Relaxed structures from a DFT study of these cases:
- the reaction O-H* + RuCpEt(CO)2 → O-RuEt(CO)2* + CpH (RuCpEt(CO)2 = dicarbonyl(cyclopentadienyl)(ethyl)ruthenium) on amorphous SiO2 with 4.1 OH per nm²
- the reaction RuCpEt(CO)2 → Ru(C5H5)Et(CO)* + CO (RuCpEt(CO)2 = dicarbonyl(cyclopentadienyl)(ethyl)ruthenium) on amorphous SiO2 with 4.1 OH per nm²
- the reaction O-H* + RuCpEt(CO)2 → O-Ru(C5H5)(CO)2* + C2H6 (RuCpEt(CO)2 = dicarbonyl(cyclopentadienyl)(ethyl)ruthenium) on amorphous SiO2 with 4.1 OH per nm²
- dicarbonyl(cyclopentadienyl)(ethyl)ruthenium adsorbed on amorphous SiO2 with 4.1 OH per nm²

They can include metastable forms and reference structures, such as a clean host or a free molecule. Learned potentials proposed many of the starting structures, and made any amorphous part.

A slab (C9H22O62RuSi29), relaxed in r2SCAN+rVV10 with the first 34 atoms held:
123
Lattice="12.0481 0 0 -0.1842 12.0409 0 0 0 32.5" pbc="T T F"
H 6.495 8.504 6
H 1.397 2.37 6.221
H 5.891 4.253 6.189
H 11.44 11.547 6.236
O 0.269 11.59 6.618
O 0.771 2.226 6.933
O 8.161 3.645 7.092
H 10.634 4.226 7.212
Si 6.606 3.958 7.436
Si 6.571 8.685 7.449
Si 0.771 0.764 7.654
O 7.192 10.182 7.744
H 2.94 4.14 7.884
Si 9.444 3.98 8.027
O 5.941 2.668 8.148
O 7.549 7.546 8.092
O 5.076 8.57 8.086
O 2.237 0.405 8.21
O 6.488 5.182 8.481
O 9.145 0.083 8.704
O 11.695 0.874 8.784
O 9.067 5.368 8.81
O 3.884 10.753 8.875
O 9.703 2.679 8.951
Si 7.654 6.183 8.968
Si 7.948 10.878 9
Si 3.326 0.06 9.346
Si 10.2 1.178 9.301
Si 4.285 9.267 9.312
O 8.806 9.659 9.647
O 2.968 8.441 9.835
O 6.863 11.426 10.101
O 5.329 9.28 10.562
O 2.308 11.819 10.685
Si 3.017 4.295 9.333
O 2.994 5.891 9.469
O 4.468 1.168 9.661
Si 5.368 2.517 9.673
O 4.392 3.756 9.983
O 1.818 3.586 10.167
O 7.318 6.415 10.536
Si 2.845 7.022 10.58
O 6.529 2.622 10.817
O 10.359 1.089 10.901
Si 9.203 9.47 11.211
O 1.409 6.796 11.305
O 10.696 9.979 11.486
O 11.735 3.276 11.551
O 4.134 7.028 11.58
O 9.054 3.185 11.744
Si 1.302 3.309 11.679
O 9.003 7.955 11.705
Si 7.118 11.492 11.703
Si 10.457 2.361 11.908
Si 4.962 8.401 11.908
O 7.977 0.862 12.032
Si 7.626 2.437 12.003
Si 7.655 7.086 11.959
Si 2.013 0.28 12.143
O 8.187 10.36 12.098
O 1.944 1.912 12.233
O 0.338 11.78 12.374
O 6.409 8.001 12.484
O 1.678 4.573 12.66
O 5.877 11.33 12.729
Si 1.177 6.123 12.769
Si 11.433 10.563 12.799
O 3.971 9.251 12.854
O 7.936 6.065 13.176
O 0.254 9.311 13.344
O 2.774 11.62 13.266
O 10.711 1.827 13.402
O 11.712 6.149 13.379
O 7.212 2.764 13.532
O 4.36 3.366 13.659
O 1.968 7.169 13.746
O 10.355 11.194 13.853
Si 3.384 10.28 13.958
Si 1.18 8.466 14.372
Si 5.974 11.293 14.379
Si 10.342 0.666 14.468
H 8.058 10.487 14.593
C 4.024 3.691 14.709
Si 8.227 6.535 14.717
O 9.687 7.272 14.727
O 8.788 0.911 14.84
Si 11.167 6.655 14.845
Si 7.444 1.847 14.875
O 2.301 9.499 14.892
O 7.156 10.282 14.867
O 4.599 10.672 14.931
O 6.26 0.746 14.954
H 7.051 8.437 15.108
O 7.088 7.489 15.321
O 0.142 7.793 15.431
H 3.499 1.073 15.452
H 4.257 7.035 15.537
O 11.319 0.749 15.745
O 0.688 3.257 15.717
O 8.316 5.216 15.673
H 11.622 4.644 15.799
H 11.769 1.583 15.912
O 11.027 5.405 15.877
C 1.772 3.629 15.979
H 7.599 3.724 16.019
H 9.231 5.063 15.976
O 7.38 2.783 16.17
Ru 3.418 4.257 16.378
C 4.106 6.455 16.433
C 3.298 1.104 16.524
H 2.215 1.072 16.663
H 6.131 5.561 16.783
H 1.966 6.821 16.945
H 3.706 0.181 16.952
H 5.011 2.274 17.125
C 5.102 5.659 17.088
C 3.923 2.318 17.179
C 2.906 6.343 17.173
H 3.628 2.374 18.23
C 4.509 5.072 18.23
C 3.148 5.472 18.286
H 5 4.397 18.913
H 2.434 5.203 19.049

A slab (C9H22O62RuSi29), relaxed in r2SCAN+rVV10 with the first 34 atoms held:
123
Lattice="12.0481 0 0 -0.1842 12.0409 0 0 0 32.5" pbc="T T F"
H 6.495 8.504 6
H 1.397 2.37 6.221
H 5.891 4.253 6.189
H 11.44 11.547 6.236
O 0.269 11.59 6.618
O 0.771 2.226 6.933
O 8.161 3.645 7.092
H 10.634 4.226 7.212
Si 6.606 3.958 7.436
Si 6.571 8.685 7.449
Si 0.771 0.764 7.654
O 7.192 10.182 7.744
H 2.94 4.14 7.884
Si 9.444 3.98 8.027
O 5.941 2.668 8.148
O 7.549 7.546 8.092
O 5.076 8.57 8.086
O 2.237 0.405 8.21
O 6.488 5.182 8.481
O 9.145 0.083 8.704
O 11.695 0.874 8.784
O 9.067 5.368 8.81
O 3.884 10.753 8.875
O 9.703 2.679 8.951
Si 7.654 6.183 8.968
Si 7.948 10.878 9
Si 3.326 0.06 9.346
Si 10.2 1.178 9.301
Si 4.285 9.267 9.312
O 8.806 9.659 9.647
O 2.968 8.441 9.835
O 6.863 11.426 10.101
O 5.329 9.28 10.562
O 2.308 11.819 10.685
Si 3.025 4.299 9.328
O 3.027 5.894 9.447
O 4.47 1.164 9.661
Si 5.365 2.512 9.667
O 4.392 3.748 9.99
O 1.819 3.593 10.152
O 7.315 6.424 10.53
Si 2.853 7.017 10.565
O 6.531 2.601 10.807
O 10.343 1.097 10.904
Si 9.195 9.465 11.215
O 1.406 6.766 11.256
O 11.733 3.277 11.528
O 10.672 10.007 11.51
O 4.135 7.03 11.569
Si 1.301 3.316 11.662
O 9.002 7.953 11.711
Si 7.105 11.482 11.703
O 9.036 3.178 11.766
Si 10.454 2.373 11.906
Si 4.969 8.391 11.912
Si 7.61 2.428 12.003
Si 7.661 7.065 11.966
Si 2.001 0.281 12.138
O 7.959 0.85 12.074
O 8.168 10.348 12.105
O 1.951 1.919 12.224
O 0.32 11.801 12.374
O 6.413 7.981 12.5
O 1.689 4.573 12.645
Si 1.168 6.128 12.735
O 5.854 11.304 12.712
Si 11.406 10.596 12.824
O 3.985 9.252 12.861
O 7.969 6.001 13.129
O 11.711 6.152 13.336
O 2.759 11.617 13.262
O 10.726 1.86 13.403
O 0.211 9.349 13.388
O 7.125 2.76 13.516
O 1.955 7.202 13.681
O 5.008 5.209 13.842
O 10.326 11.262 13.868
Si 3.362 10.268 13.956
Si 1.155 8.459 14.37
H 7.976 10.262 14.385
Si 5.957 11.235 14.358
Si 10.342 0.73 14.49
Si 8.291 6.3 14.708
H 3.637 1.648 14.78
C 4.596 4.818 14.842
O 9.702 7.12 14.751
O 7.127 10.22 14.842
O 6.268 0.695 14.921
O 8.819 1.09 14.928
Si 7.39 1.848 14.852
H 1.482 3.288 14.859
Si 11.212 6.564 14.859
O 2.28 9.494 14.884
O 4.561 10.697 14.94
H 6.97 8.059 15.213
O 7.113 7.129 15.428
O 0.144 7.753 15.419
O 8.615 4.931 15.498
O 11.357 0.769 15.744
C 3.212 2.099 15.663
C 2.072 2.965 15.703
H 7.968 4.262 15.801
O 11.319 5.285 15.846
H 10.443 4.882 15.978
H 11.589 1.607 16.149
H 2.05 6.015 16.134
O 7.205 2.806 16.153
H 3.593 6.86 16.195
H 6.279 3.068 16.336
Ru 3.882 4.149 16.416
C 2.985 6.101 16.687
C 3.687 1.932 16.986
C 1.844 3.316 17.061
H 4.519 1.313 17.286
H 1.073 3.989 17.405
C 5.27 4.852 17.429
C 2.842 2.698 17.856
O 6.118 5.289 18.073
C 2.725 6.483 18.131
H 2.152 7.417 18.175
H 2.146 5.727 18.666
H 3.65 6.642 18.687
H 2.936 2.771 18.928

A slab (C9H22O62RuSi29), relaxed in r2SCAN+rVV10 with the first 34 atoms held:
123
Lattice="12.0481 0 0 -0.1842 12.0409 0 0 0 32.5" pbc="T T F"
H 6.495 8.504 6
H 1.397 2.37 6.221
H 5.891 4.253 6.189
H 11.44 11.547 6.236
O 0.269 11.59 6.618
O 0.771 2.226 6.933
O 8.161 3.645 7.092
H 10.634 4.226 7.212
Si 6.606 3.958 7.436
Si 6.571 8.685 7.449
Si 0.771 0.764 7.654
O 7.192 10.182 7.744
H 2.94 4.14 7.884
Si 9.444 3.98 8.027
O 5.941 2.668 8.148
O 7.549 7.546 8.092
O 5.076 8.57 8.086
O 2.237 0.405 8.21
O 6.488 5.182 8.481
O 9.145 0.083 8.704
O 11.695 0.874 8.784
O 9.067 5.368 8.81
O 3.884 10.753 8.875
O 9.703 2.679 8.951
Si 7.654 6.183 8.968
Si 7.948 10.878 9
Si 3.326 0.06 9.346
Si 10.2 1.178 9.301
Si 4.285 9.267 9.312
O 8.806 9.659 9.647
O 2.968 8.441 9.835
O 6.863 11.426 10.101
O 5.329 9.28 10.562
O 2.308 11.819 10.685
Si 3.016 4.293 9.331
O 2.993 5.888 9.474
O 4.469 1.167 9.662
Si 5.368 2.517 9.674
O 4.391 3.755 9.981
O 1.815 3.577 10.155
O 7.317 6.414 10.536
Si 2.844 7.024 10.58
O 6.527 2.622 10.821
O 10.352 1.083 10.9
Si 9.201 9.468 11.211
O 1.402 6.808 11.296
O 11.729 3.268 11.541
O 10.696 9.972 11.484
O 4.128 7.034 11.585
O 9.051 3.181 11.742
Si 1.295 3.307 11.667
O 9 7.954 11.708
Si 7.114 11.489 11.704
Si 10.452 2.356 11.905
Si 4.96 8.405 11.911
O 7.969 0.86 12.039
Si 7.623 2.436 12.008
Si 7.653 7.083 11.961
Si 2.008 0.282 12.14
O 8.187 10.359 12.098
O 1.941 1.915 12.232
O 0.332 11.78 12.365
O 6.406 7.998 12.488
O 1.667 4.579 12.636
O 5.872 11.32 12.729
Si 1.169 6.128 12.755
Si 11.435 10.558 12.794
O 3.976 9.26 12.862
O 7.936 6.061 13.177
O 0.26 9.31 13.34
O 2.76 11.625 13.273
O 10.708 1.821 13.398
O 4.453 3.673 13.369
O 11.703 6.157 13.361
O 7.223 2.763 13.542
O 1.965 7.163 13.739
O 10.361 11.186 13.853
Si 3.375 10.286 13.962
C 4.087 3.863 14.441
Si 1.18 8.46 14.37
Si 5.966 11.289 14.379
Si 10.35 0.659 14.465
H 8.037 10.462 14.603
Si 8.227 6.516 14.722
O 9.686 7.256 14.74
O 8.798 0.894 14.845
Si 11.17 6.645 14.836
O 6.275 0.74 14.943
Si 7.46 1.837 14.878
O 2.299 9.493 14.894
O 7.132 10.261 14.871
O 4.578 10.702 14.941
H 7.036 8.405 15.12
O 7.084 7.458 15.336
O 0.731 3.219 15.408
O 0.14 7.784 15.425
O 11.332 0.759 15.739
C 1.811 3.591 15.681
H 11.631 4.607 15.7
O 8.329 5.191 15.668
H 4.316 7.047 15.678
H 3.815 1.521 15.797
H 11.834 1.575 15.836
O 11.058 5.373 15.848
H 7.615 3.705 16.03
H 9.247 5.035 15.961
O 7.401 2.764 16.181
Ru 3.443 4.199 16.157
C 4.131 6.368 16.496
C 3.926 2.156 16.676
H 6.142 5.433 16.811
H 4.988 2.187 16.917
H 1.975 6.685 16.969
C 5.103 5.497 17.089
C 2.906 6.177 17.173
H 2.041 1.538 17.58
C 3.103 1.609 17.825
H 3.44 0.597 18.082
C 4.469 4.783 18.133
C 3.107 5.181 18.186
H 3.187 2.216 18.729
H 4.934 4.031 18.751
H 2.365 4.829 18.886

A slab (C9H22O62RuSi29), relaxed in r2SCAN+rVV10 with the first 34 atoms held:
123
Lattice="12.0481 0 0 -0.1842 12.0409 0 0 0 32.5" pbc="T T F"
H 6.495 8.504 6
H 1.397 2.37 6.221
H 5.891 4.253 6.189
H 11.44 11.547 6.236
O 0.269 11.59 6.618
O 0.771 2.226 6.933
O 8.161 3.645 7.092
H 10.634 4.226 7.212
Si 6.606 3.958 7.436
Si 6.571 8.685 7.449
Si 0.771 0.764 7.654
O 7.192 10.182 7.744
H 2.94 4.14 7.884
Si 9.444 3.98 8.027
O 5.941 2.668 8.148
O 7.549 7.546 8.092
O 5.076 8.57 8.086
O 2.237 0.405 8.21
O 6.488 5.182 8.481
O 9.145 0.083 8.704
O 11.695 0.874 8.784
O 9.067 5.368 8.81
O 3.884 10.753 8.875
O 9.703 2.679 8.951
Si 7.654 6.183 8.968
Si 7.948 10.878 9
Si 3.326 0.06 9.346
Si 10.2 1.178 9.301
Si 4.285 9.267 9.312
O 8.806 9.659 9.647
O 2.968 8.441 9.835
O 6.863 11.426 10.101
O 5.329 9.28 10.562
O 2.308 11.819 10.685
Si 3.019 4.297 9.328
O 3.033 5.893 9.452
O 4.473 1.162 9.661
Si 5.367 2.512 9.669
O 4.381 3.74 9.993
O 1.801 3.605 10.148
O 7.323 6.423 10.535
Si 2.856 7.018 10.566
O 6.534 2.62 10.804
O 10.352 1.094 10.903
Si 9.198 9.473 11.214
O 1.405 6.772 11.254
O 10.683 10.009 11.486
O 11.725 3.278 11.551
O 4.133 7.03 11.579
Si 1.292 3.318 11.66
O 9.004 7.961 11.717
Si 7.107 11.487 11.706
O 9.043 3.174 11.79
Si 10.453 2.357 11.922
Si 4.962 8.402 11.914
O 7.963 0.859 12.042
Si 7.607 2.431 12.009
Si 7.659 7.08 11.968
Si 2.019 0.289 12.141
O 8.181 10.36 12.104
O 1.949 1.924 12.21
O 0.347 11.783 12.39
O 6.407 7.991 12.495
O 1.69 4.577 12.64
Si 1.174 6.131 12.731
O 5.867 11.313 12.729
O 3.966 9.265 12.844
Si 11.424 10.575 12.804
O 7.949 6.035 13.159
O 11.715 6.155 13.337
O 2.787 11.649 13.266
O 10.741 1.817 13.409
O 0.209 9.307 13.355
O 7.106 2.76 13.513
O 1.966 7.195 13.681
O 10.366 11.227 13.871
Si 3.374 10.288 13.951
H 3.223 3.568 14.38
Si 1.175 8.463 14.356
Si 5.959 11.263 14.382
Si 10.294 0.693 14.485
H 8.014 10.371 14.504
Si 8.271 6.401 14.724
O 8.752 0.991 14.824
Si 11.221 6.6 14.845
O 9.718 7.156 14.752
O 6.232 0.719 14.947
Si 7.368 1.861 14.868
O 2.259 9.539 14.861
O 7.13 10.244 14.866
O 4.573 10.675 14.941
H 0.695 3.045 15.146
H 6.995 8.219 15.182
C 2.926 3.134 15.321
O 7.125 7.288 15.408
O 0.171 7.761 15.422
O 8.435 5.021 15.575
C 1.589 2.881 15.73
O 11.187 5.309 15.832
H 12.03 0.56 15.901
O 11.119 0.859 15.865
H 9.334 4.882 15.918
H 7.551 3.692 16.076
O 7.216 2.776 16.17
H -0.018 4.997 16.204
O 3.551 7.088 16.222
H 4.882 2.773 16.342
C 3.805 2.724 16.361
C 3.136 6.069 16.561
C 1.646 2.317 17.047
Ru 2.526 4.433 17.17
C 3.007 2.213 17.425
H 0.794 2.031 17.646
H 5.597 5.434 17.775
C 1.24 5.282 18.2
H 5.593 3.743 18.266
H 3.375 1.83 18.364
C 5.293 4.746 18.568
C 3.81 4.847 18.876
O 0.466 5.803 18.875
H 3.576 5.837 19.269
H 5.877 5.004 19.459
H 3.512 4.122 19.636

A slab (C9H22O62RuSi29), relaxed in r2SCAN+rVV10 with the first 34 atoms held:
123
Lattice="12.0481 0 0 -0.1842 12.0409 0 0 0 32.5" pbc="T T F"
H 6.495 8.504 6
H 1.397 2.37 6.221
H 5.891 4.253 6.189
H 11.44 11.547 6.236
O 0.269 11.59 6.618
O 0.771 2.226 6.933
O 8.161 3.645 7.092
H 10.634 4.226 7.212
Si 6.606 3.958 7.436
Si 6.571 8.685 7.449
Si 0.771 0.764 7.654
O 7.192 10.182 7.744
H 2.94 4.14 7.884
Si 9.444 3.98 8.027
O 5.941 2.668 8.148
O 7.549 7.546 8.092
O 5.076 8.57 8.086
O 2.237 0.405 8.21
O 6.488 5.182 8.481
O 9.145 0.083 8.704
O 11.695 0.874 8.784
O 9.067 5.368 8.81
O 3.884 10.753 8.875
O 9.703 2.679 8.951
Si 7.654 6.183 8.968
Si 7.948 10.878 9
Si 3.326 0.06 9.346
Si 10.2 1.178 9.301
Si 4.285 9.267 9.312
O 8.806 9.659 9.647
O 2.968 8.441 9.835
O 6.863 11.426 10.101
O 5.329 9.28 10.562
O 2.308 11.819 10.685
Si 3.016 4.293 9.332
O 2.992 5.888 9.474
O 4.469 1.167 9.662
Si 5.368 2.517 9.674
O 4.392 3.755 9.981
O 1.815 3.576 10.155
O 7.317 6.415 10.536
Si 2.844 7.024 10.58
O 6.527 2.621 10.822
O 10.352 1.083 10.9
Si 9.201 9.468 11.211
O 1.401 6.809 11.296
O 11.728 3.268 11.54
O 10.696 9.972 11.484
O 4.128 7.034 11.585
O 9.051 3.181 11.742
Si 1.294 3.307 11.666
O 9 7.954 11.708
Si 7.114 11.489 11.704
Si 10.451 2.356 11.905
Si 4.96 8.405 11.911
O 7.968 0.86 12.04
Si 7.623 2.436 12.008
Si 7.652 7.083 11.961
Si 2.007 0.282 12.141
O 8.187 10.36 12.098
O 1.94 1.915 12.232
O 0.332 11.779 12.365
O 6.406 7.998 12.488
O 1.666 4.579 12.635
O 5.872 11.318 12.728
Si 1.168 6.128 12.755
Si 11.435 10.557 12.794
O 3.976 9.26 12.862
O 7.936 6.061 13.177
O 0.261 9.309 13.34
O 2.76 11.626 13.273
O 10.708 1.82 13.397
O 4.452 3.662 13.354
O 11.702 6.157 13.361
O 7.224 2.763 13.542
O 1.965 7.163 13.74
O 10.361 11.185 13.852
Si 3.375 10.286 13.962
C 4.088 3.851 14.428
Si 1.18 8.46 14.37
Si 5.966 11.287 14.378
Si 10.351 0.658 14.465
H 8.037 10.457 14.598
Si 8.227 6.514 14.722
O 9.685 7.256 14.741
O 8.8 0.894 14.846
Si 11.169 6.645 14.836
O 6.277 0.738 14.942
Si 7.461 1.836 14.879
O 2.299 9.493 14.894
O 7.132 10.258 14.87
O 4.578 10.702 14.94
H 7.034 8.401 15.122
O 7.083 7.454 15.338
O 0.725 3.22 15.395
O 0.14 7.785 15.426
O 11.334 0.758 15.738
C 1.807 3.586 15.666
H 11.63 4.606 15.696
O 8.331 5.188 15.666
H 4.324 7.035 15.686
H 3.809 1.508 15.766
H 11.835 1.575 15.833
O 11.059 5.373 15.848
H 7.617 3.703 16.031
H 9.249 5.033 15.959
Ru 3.443 4.185 16.144
O 7.4 2.762 16.182
C 4.135 6.351 16.498
C 3.915 2.136 16.65
H 6.142 5.408 16.811
H 4.976 2.161 16.899
H 1.979 6.67 16.968
C 5.103 5.473 17.087
C 2.908 6.158 17.172
H 2.022 1.515 17.536
C 3.083 1.583 17.79
H 3.416 0.569 18.043
C 4.465 4.752 18.124
C 3.104 5.154 18.177
H 3.161 2.184 18.699
H 4.927 3.995 18.738
H 2.359 4.799 18.872

A slab (C9H22O62RuSi29), relaxed in r2SCAN+rVV10 with the first 34 atoms held:
123
Lattice="12.0481 0 0 -0.1842 12.0409 0 0 0 32.5" pbc="T T F"
H 6.495 8.504 6
H 1.397 2.37 6.221
H 5.891 4.253 6.189
H 11.44 11.547 6.236
O 0.269 11.59 6.618
O 0.771 2.226 6.933
O 8.161 3.645 7.092
H 10.634 4.226 7.212
Si 6.606 3.958 7.436
Si 6.571 8.685 7.449
Si 0.771 0.764 7.654
O 7.192 10.182 7.744
H 2.94 4.14 7.884
Si 9.444 3.98 8.027
O 5.941 2.668 8.148
O 7.549 7.546 8.092
O 5.076 8.57 8.086
O 2.237 0.405 8.21
O 6.488 5.182 8.481
O 9.145 0.083 8.704
O 11.695 0.874 8.784
O 9.067 5.368 8.81
O 3.884 10.753 8.875
O 9.703 2.679 8.951
Si 7.654 6.183 8.968
Si 7.948 10.878 9
Si 3.326 0.06 9.346
Si 10.2 1.178 9.301
Si 4.285 9.267 9.312
O 8.806 9.659 9.647
O 2.968 8.441 9.835
O 6.863 11.426 10.101
O 5.329 9.28 10.562
O 2.308 11.819 10.685
Si 3.014 4.294 9.329
O 3.016 5.89 9.459
O 4.472 1.163 9.662
Si 5.366 2.515 9.67
O 4.381 3.745 9.99
O 1.802 3.591 10.148
O 7.318 6.42 10.535
Si 2.853 7.02 10.57
O 6.526 2.629 10.814
O 10.349 1.092 10.902
Si 9.195 9.472 11.215
O 1.406 6.792 11.269
O 11.726 3.272 11.547
O 10.682 9.993 11.494
O 4.133 7.03 11.58
Si 1.293 3.311 11.663
O 8.998 7.959 11.715
Si 7.105 11.489 11.706
O 9.043 3.178 11.784
Si 10.452 2.357 11.918
Si 4.959 8.404 11.911
O 7.962 0.862 12.029
Si 7.608 2.434 12.012
Si 7.652 7.082 11.965
Si 2.007 0.284 12.138
O 8.179 10.362 12.105
O 1.949 1.916 12.209
O 0.331 11.784 12.363
O 6.404 7.998 12.492
O 1.679 4.577 12.63
Si 1.174 6.126 12.734
O 5.864 11.323 12.731
O 3.964 9.261 12.849
Si 11.432 10.568 12.802
O 7.933 6.046 13.166
O 11.703 6.164 13.318
O 0.24 9.31 13.345
O 2.756 11.628 13.273
O 10.732 1.82 13.408
O 7.13 2.752 13.526
O 1.965 7.173 13.708
O 10.383 11.207 13.882
Si 3.364 10.277 13.957
H 4.439 2.964 14.373
Si 1.171 8.45 14.36
Si 5.946 11.28 14.386
Si 10.309 0.683 14.468
H 8.002 10.408 14.515
Si 8.231 6.452 14.727
O 9.689 7.197 14.748
O 8.743 0.89 14.781
Si 11.181 6.609 14.811
O 6.221 0.737 14.947
Si 7.404 1.835 14.873
O 2.278 9.495 14.883
O 7.117 10.256 14.868
O 4.561 10.687 14.94
C 3.618 3.326 14.973
H 4.049 5.504 15.144
H 7.002 8.311 15.155
H 2.411 1.474 15.357
C 3.399 4.669 15.361
O 7.084 7.368 15.367
O 0.14 7.754 15.408
C 2.537 2.538 15.482
O 8.364 5.098 15.617
O 11.244 0.939 15.766
H 11.836 4.669 15.754
O 11.104 5.298 15.778
H 9.28 4.919 15.893
H 7.599 3.682 16.072
C 2.208 4.73 16.132
O 7.393 2.733 16.185
C 1.669 3.395 16.198
H 11.073 0.439 16.566
H 1.792 5.616 16.588
H 0.783 3.076 16.73
H 5.868 4.838 16.838
Ru 3.684 3.423 17.279
H 4.164 6.632 17.374
C 4.795 2.021 17.758
C 5.274 4.793 17.752
O 5.451 1.128 18.064
C 4.792 6.177 18.144
H 5.644 6.85 18.293
H 5.912 4.375 18.531
C 3.153 3.555 19.039
H 4.216 6.164 19.072
O 2.798 3.642 20.131

A slab (H12O60Si29), relaxed in r2SCAN+rVV10 with the first 34 atoms held:
101
Lattice="12.0481 0 0 -0.1842 12.0409 0 0 0 32.5" pbc="T T F"
H 6.495 8.504 6
H 1.397 2.37 6.221
H 5.891 4.253 6.189
H 11.44 11.547 6.236
O 0.269 11.59 6.618
O 0.771 2.226 6.933
O 8.161 3.645 7.092
H 10.634 4.226 7.212
Si 6.606 3.958 7.436
Si 6.571 8.685 7.449
Si 0.771 0.764 7.654
O 7.192 10.182 7.744
H 2.94 4.14 7.884
Si 9.444 3.98 8.027
O 5.941 2.668 8.148
O 7.549 7.546 8.092
O 5.076 8.57 8.086
O 2.237 0.405 8.21
O 6.488 5.182 8.481
O 9.145 0.083 8.704
O 11.695 0.874 8.784
O 9.067 5.368 8.81
O 3.884 10.753 8.875
O 9.703 2.679 8.951
Si 7.654 6.183 8.968
Si 7.948 10.878 9
Si 3.326 0.06 9.346
Si 10.2 1.178 9.301
Si 4.285 9.267 9.312
O 8.806 9.659 9.647
O 2.968 8.441 9.835
O 6.863 11.426 10.101
O 5.329 9.28 10.562
O 2.308 11.819 10.685
Si 3.011 4.298 9.33
O 3.004 5.894 9.466
O 4.471 1.166 9.661
Si 5.362 2.519 9.667
O 4.383 3.752 9.985
O 1.808 3.591 10.155
O 7.331 6.403 10.545
Si 2.842 7.023 10.579
O 6.529 2.637 10.803
O 10.36 1.095 10.9
Si 9.195 9.475 11.217
O 1.403 6.792 11.292
O 10.685 9.986 11.497
O 11.736 3.279 11.552
O 4.128 7.034 11.582
Si 1.304 3.315 11.673
O 8.996 7.961 11.718
Si 7.113 11.502 11.703
O 9.056 3.194 11.753
Si 10.46 2.366 11.907
Si 4.957 8.405 11.911
O 7.981 0.874 12.003
Si 7.625 2.445 11.985
Si 7.652 7.084 11.968
Si 2.01 0.286 12.139
O 8.179 10.368 12.104
O 1.954 1.918 12.217
O 0.332 11.787 12.357
O 6.405 8 12.482
O 1.695 4.575 12.645
O 5.872 11.37 12.735
Si 1.175 6.121 12.761
Si 11.451 10.558 12.798
O 3.983 9.272 12.857
O 7.924 6.084 13.215
O 0.276 9.31 13.332
O 2.759 11.626 13.268
O 10.711 1.826 13.401
O 11.713 6.157 13.363
O 7.172 2.765 13.506
O 1.979 7.165 13.727
O 10.404 11.193 13.887
Si 3.372 10.287 13.96
Si 1.189 8.45 14.369
Si 5.94 11.339 14.386
Si 10.322 0.673 14.453
H 8.032 10.593 14.602
O 8.742 0.846 14.748
Si 8.206 6.614 14.735
Si 7.442 1.844 14.843
O 9.718 7.198 14.752
Si 11.211 6.601 14.872
O 2.296 9.5 14.89
O 7.141 10.348 14.879
O 4.572 10.714 14.939
O 6.223 0.79 14.968
H 7.12 8.606 15.112
O 7.153 7.657 15.333
O 0.153 7.785 15.423
O 11.237 0.954 15.753
O 8.131 5.331 15.767
H 7.707 3.722 15.936
O 11.304 5.367 15.905
H 10.548 4.784 16.005
O 7.533 2.782 16.13
H 11.235 0.336 16.485
H 7.811 5.615 16.63

A slab (C7H16O62RuSi29), relaxed in r2SCAN+rVV10 with the first 34 atoms held:
115
Lattice="12.0481 0 0 -0.1842 12.0409 0 0 0 32.5" pbc="T T F"
H 6.495 8.504 6
H 1.397 2.37 6.221
H 5.891 4.253 6.189
H 11.44 11.547 6.236
O 0.269 11.59 6.618
O 0.771 2.226 6.933
O 8.161 3.645 7.092
H 10.634 4.226 7.212
Si 6.606 3.958 7.436
Si 6.571 8.685 7.449
Si 0.771 0.764 7.654
O 7.192 10.182 7.744
H 2.94 4.14 7.884
Si 9.444 3.98 8.027
O 5.941 2.668 8.148
O 7.549 7.546 8.092
O 5.076 8.57 8.086
O 2.237 0.405 8.21
O 6.488 5.182 8.481
O 9.145 0.083 8.704
O 11.695 0.874 8.784
O 9.067 5.368 8.81
O 3.884 10.753 8.875
O 9.703 2.679 8.951
Si 7.654 6.183 8.968
Si 7.948 10.878 9
Si 3.326 0.06 9.346
Si 10.2 1.178 9.301
Si 4.285 9.267 9.312
O 8.806 9.659 9.647
O 2.968 8.441 9.835
O 6.863 11.426 10.101
O 5.329 9.28 10.562
O 2.308 11.819 10.685
Si 3.026 4.298 9.331
O 3.033 5.894 9.46
O 4.468 1.163 9.659
Si 5.365 2.509 9.661
O 4.393 3.744 9.996
O 1.819 3.598 10.156
O 7.319 6.42 10.535
Si 2.85 7.02 10.573
O 6.547 2.593 10.774
O 10.358 1.1 10.902
Si 9.19 9.47 11.22
O 1.401 6.781 11.261
O 11.737 3.286 11.531
O 10.66 10.022 11.528
O 4.129 7.033 11.587
Si 1.301 3.325 11.668
O 9.004 7.953 11.712
Si 7.106 11.489 11.704
O 9.045 3.183 11.751
Si 10.46 2.376 11.906
Si 4.965 8.402 11.914
O 7.989 0.849 12.046
Si 7.624 2.421 11.973
Si 7.663 7.071 11.969
Si 2.002 0.287 12.139
O 8.151 10.338 12.106
O 1.957 1.926 12.22
O 0.322 11.807 12.382
O 6.406 7.979 12.497
O 1.691 4.588 12.642
Si 1.162 6.139 12.741
O 5.855 11.344 12.718
Si 11.389 10.621 12.842
O 3.986 9.267 12.859
O 7.941 6.016 13.153
O 11.708 6.166 13.343
O 2.763 11.633 13.266
O 10.725 1.867 13.404
O 7.077 2.775 13.445
O 0.187 9.371 13.419
H 4.288 2.678 13.743
O 1.952 7.214 13.686
H 5.731 4.957 13.809
O 10.313 11.301 13.879
Si 3.372 10.286 13.959
C 4.142 3.504 14.421
C 4.883 4.732 14.438
Si 1.149 8.474 14.375
H 8.009 10.388 14.443
Si 5.957 11.298 14.37
Si 10.278 0.769 14.5
Si 8.287 6.357 14.732
O 9.706 7.162 14.741
O 6.236 0.757 14.923
O 8.757 1.155 14.895
Si 7.327 1.955 14.86
Si 11.206 6.577 14.867
O 2.287 9.504 14.88
O 7.141 10.292 14.854
O 4.574 10.707 14.937
H 7.074 8.214 15.185
C 3.144 3.598 15.428
C 4.36 5.562 15.447
O 7.12 7.268 15.385
O 0.16 7.748 15.432
O 8.541 5.017 15.572
H 2.409 2.842 15.664
H 4.739 6.537 15.711
O 11.239 0.818 15.799
H 7.911 4.249 15.773
O 11.276 5.3 15.852
O 7.121 2.993 16.046
H 10.389 4.922 15.993
C 3.291 4.851 16.094
Ru 5.12 3.653 16.439
H 11.077 1.5 16.453
H 2.663 5.224 16.889
C 4.761 2.072 17.366
O 4.465 1.109 17.909
C 5.716 4.496 18.012
O 6.001 5.061 18.964
